Relaxed point defects in Zn3B2O6 (Pnnm)

Each is one defect in a periodic cell, named by the atoms that it adds and removes. Nearby atoms may have rearranged, and its site needn't be the most stable one. Unless it was free, the lattice is the bulk crystal's, which may come from another functional.

One O vacancy (B16O47Zn24), relaxed in r2SCAN:
87
Lattice="0 5.4623 -8.4233 0 5.4623 8.4233 9.0602 -16.3869 0" pbc="T T T"
Zn 4.531 -2.727 -6.848
Zn 6.768 -5.451 -5.804
Zn 2.254 -0.011 -5.806
O 5.407 -3.856 -5.383
O 3.627 -1.609 -5.391
B 8.857 -12.226 -4.225
O 7.915 -9.921 -4.22
Zn 6.776 -8.177 -4.171
O 5.652 -6.429 -4.206
B 4.712 -4.136 -4.204
B 4.331 -1.332 -4.221
O 3.39 0.965 -4.218
Zn 2.262 2.726 -4.222
O 1.123 4.508 -4.211
B 0.18 6.818 -4.202
O 8.138 -12.481 -3.058
O 8.156 -7.045 -3.035
O 5.424 -3.859 -3.038
O 3.628 -1.612 -3.05
O 0.888 1.638 -3.049
O 0.881 7.076 -3.028
Zn 6.816 -5.442 -2.599
Zn 2.25 -0.023 -2.622
Zn 8.995 -13.59 -1.661
Zn 9.04 -8.147 -1.56
Zn 4.519 -2.742 -1.592
O 7.673 -9.828 -1.172
O 5.932 -6.58 -1.169
O 3.17 -4.377 -1.171
O 7.774 -4.308 -1.167
O 1.377 -1.175 -1.179
O 5.892 -1.155 -1.173
O 3.123 1.116 -1.168
O 1.365 4.228 -1.172
O 7.928 -12.678 0
Zn 9.053 -10.93 0
B 6.98 -9.527 0
O 5.641 -9.19 0
O 7.919 -7.337 0
B 6.651 -6.877 0
Zn 4.568 -5.474 0
B 2.46 -4.113 0
B 7.047 -4.07 0
O 5.719 -3.74 0
O 3.401 -1.783 0
B 2.061 -1.441 0
B 6.593 -1.417 0
Zn 4.533 -0.016 0
Zn 0.401 0.509 0
B 2.395 1.244 0
O 3.417 3.696 0
B 2.081 3.992 0
O 1.135 7.147 0
O 7.673 -9.828 1.172
O 5.932 -6.58 1.169
O 3.17 -4.377 1.171
O 7.774 -4.308 1.167
O 1.377 -1.175 1.179
O 5.892 -1.155 1.173
O 3.123 1.116 1.168
O 1.365 4.228 1.172
Zn 9.04 -8.147 1.56
Zn 4.519 -2.742 1.592
Zn 8.995 -13.59 1.661
Zn 6.816 -5.442 2.599
Zn 2.25 -0.023 2.622
O 8.156 -7.045 3.035
O 5.424 -3.859 3.038
O 3.628 -1.612 3.05
O 0.888 1.638 3.049
O 0.881 7.076 3.028
O 8.138 -12.481 3.058
B 8.857 -12.226 4.225
O 7.915 -9.921 4.22
Zn 6.776 -8.177 4.171
O 5.652 -6.429 4.206
B 4.712 -4.136 4.204
B 4.331 -1.332 4.221
O 3.39 0.965 4.218
Zn 2.262 2.726 4.222
O 1.123 4.508 4.211
B 0.18 6.818 4.202
O 5.407 -3.856 5.383
O 3.627 -1.609 5.391
Zn 6.768 -5.451 5.804
Zn 2.254 -0.011 5.806
Zn 4.531 -2.727 6.848
